Relaxed structures: Fddd Ag2SeO4(001) on Pn-3m Cu2O(111)

1 cell of Ag2SeO4(001) on 1 of Cu2O(111), with [1-10] along [10-1]; the film is strained by +0.7% and −0.1% in the plane and −0.3% along its normal. The learned potential PET-MAD placed the film on the substrate, for up to three pairs of terminations. DFT then relaxed up to 6 Å on each side of the interface, with the rest of the substrate held and the rest of the film rigid, and the same atoms of each slab alone.

The interface (14 Ag, 36 Cu, 46 O and 7 Se atoms), relaxed in r2SCAN+rVV10:
103
Lattice="5.996 0 0 -2.998 5.1927 0 0 0 57.6" pbc="T T F"
O 2.999 1.243 7.242
Cu 1.519 0.443 7.896
Cu 4.487 0.474 7.913
Cu 2.973 2.923 7.908
Cu 0.066 2.376 8.126
O 2.997 4.707 8.399
O -0.016 3.453 9.688
Cu 3.002 4.97 10.238
Cu -0.008 5.177 10.266
Cu -1.496 2.603 10.353
Cu 1.473 2.617 10.36
O 2.985 1.713 10.874
O 0 0 12.072
Cu 0 1.731 12.684
Cu 2.998 1.731 12.684
Cu -1.499 4.327 12.684
Cu 1.499 4.327 12.684
O 0 3.462 13.296
O 2.998 1.731 14.52
Cu 1.499 0.865 15.132
Cu 4.497 0.865 15.132
Cu 0 3.462 15.132
Cu 2.998 3.462 15.132
O 0 0 15.744
O 0 3.462 16.968
Cu 0 0 17.58
Cu 2.998 0 17.58
Cu -1.499 2.596 17.58
Cu 1.499 2.596 17.58
O 2.998 1.731 18.192
O 0 0 19.416
Cu 0 1.731 20.028
Cu 2.998 1.731 20.028
Cu -1.499 4.327 20.028
Cu 1.499 4.327 20.028
O 0 3.462 20.639
O 2.998 1.731 21.863
Cu 1.499 0.865 22.475
Cu 4.497 0.865 22.475
Cu 0 3.462 22.475
Cu 2.998 3.462 22.475
O 0 0 23.073
O -0.006 3.462 24.298
Cu 1.484 2.591 24.916
Cu 4.491 2.594 24.917
Cu -0.013 5.189 24.913
Cu 2.982 5.178 24.905
O 2.983 1.726 25.515
O -2.993 5.184 26.732
Cu 0.01 1.784 27.232
Cu -1.446 4.292 27.242
Cu 3.221 1.827 27.335
Cu 1.5 4.311 27.326
O 0.027 3.47 27.975
O 3.446 1.866 29.189
O 1.037 0.638 29.299
Ag 2.103 4.702 29.92
Ag -0.644 3.059 30.138
Se 2.242 1.278 30.224
O 1.697 2.571 31.102
O 2.981 0.125 31.15
O 5.924 0.102 32.208
O -1.294 2.531 32.328
Se -0.665 1.274 33.228
Ag 2.423 3.106 33.291
Ag -0.824 4.756 33.306
O 4.139 0.647 34.188
O 0.571 1.816 34.188
O 2.641 3.243 35.558
O -0.927 4.411 35.555
Ag 3.966 0.364 36.491
Ag 0.746 2.102 36.489
Se -2.14 3.829 36.522
O 4.474 2.62 37.487
O -2.755 5.039 37.486
O 1.474 2.619 38.702
O 0.241 5.039 38.702
Ag 0.968 0.365 39.696
Ag 3.74 2.103 39.698
Se 0.857 3.829 39.666
O -0.357 3.244 40.631
O 2.07 4.412 40.631
O 1.142 0.647 42.001
O 3.57 1.815 41.998
Ag -0.531 2.96 42.934
Ag 2.245 4.699 42.932
Se 2.357 1.232 42.965
O 2.975 0.023 43.929
O 1.742 2.443 43.929
O 5.971 0.023 45.145
O -1.258 2.443 45.145
Se -0.643 1.232 46.097
Ag 2.479 2.992 46.181
Ag -0.774 4.671 46.181
O 4.125 0.642 47.036
O 0.582 1.819 47.039
O 2.608 3.227 48.533
O -0.898 4.433 48.532
Ag 3.98 0.401 49.393
Ag 0.712 2.096 49.394
Se -2.146 3.835 49.469
O 4.481 2.584 50.359
O -2.779 5.086 50.356

The strained slab of Fddd Ag2SeO4(001) alone (14 Ag, 28 O and 7 Se atoms), relaxed in r2SCAN+rVV10:
49
Lattice="5.996 0 0 -2.998 5.1927 0 0 0 34.56" pbc="T T F"
O 1.091 0.717 6.619
O 3.647 1.738 6.64
Se 2.356 1.238 7.533
Ag 2.309 4.808 7.631
Ag -0.615 2.9 7.655
O 1.794 2.525 8.456
O -0.094 5.155 8.481
O 5.965 0.003 9.895
O -1.277 2.46 9.916
Se -0.652 1.225 10.836
Ag 2.407 2.923 10.785
Ag -0.729 4.741 10.794
O 4.136 0.631 11.782
O 0.567 1.799 11.783
O -0.931 4.395 13.149
O 2.637 3.226 13.152
Ag 3.962 0.347 14.085
Ag 0.742 2.086 14.084
Se -2.144 3.812 14.116
O 4.47 2.603 15.081
O -2.759 5.022 15.08
O 1.47 2.602 16.296
O 0.237 5.022 16.296
Ag 0.964 0.349 17.29
Ag 3.736 2.086 17.292
Se 0.852 3.812 17.26
O -0.361 3.227 18.225
O 2.066 4.396 18.225
O 1.138 0.63 19.595
O 3.566 1.798 19.592
Ag -0.535 2.944 20.528
Ag 2.241 4.682 20.526
Se 2.353 1.216 20.559
O 2.971 0.007 21.523
O 1.738 2.426 21.523
O 5.967 0.006 22.739
O -1.262 2.426 22.739
Se -0.647 1.216 23.691
Ag 2.475 2.975 23.775
Ag -0.778 4.654 23.775
O 4.121 0.625 24.63
O 0.578 1.802 24.633
O 2.604 3.21 26.127
O -0.902 4.416 26.125
Ag 3.976 0.384 26.987
Ag 0.708 2.079 26.988
Se -2.15 3.819 27.063
O -2.783 5.069 27.95
O 4.477 2.567 27.953
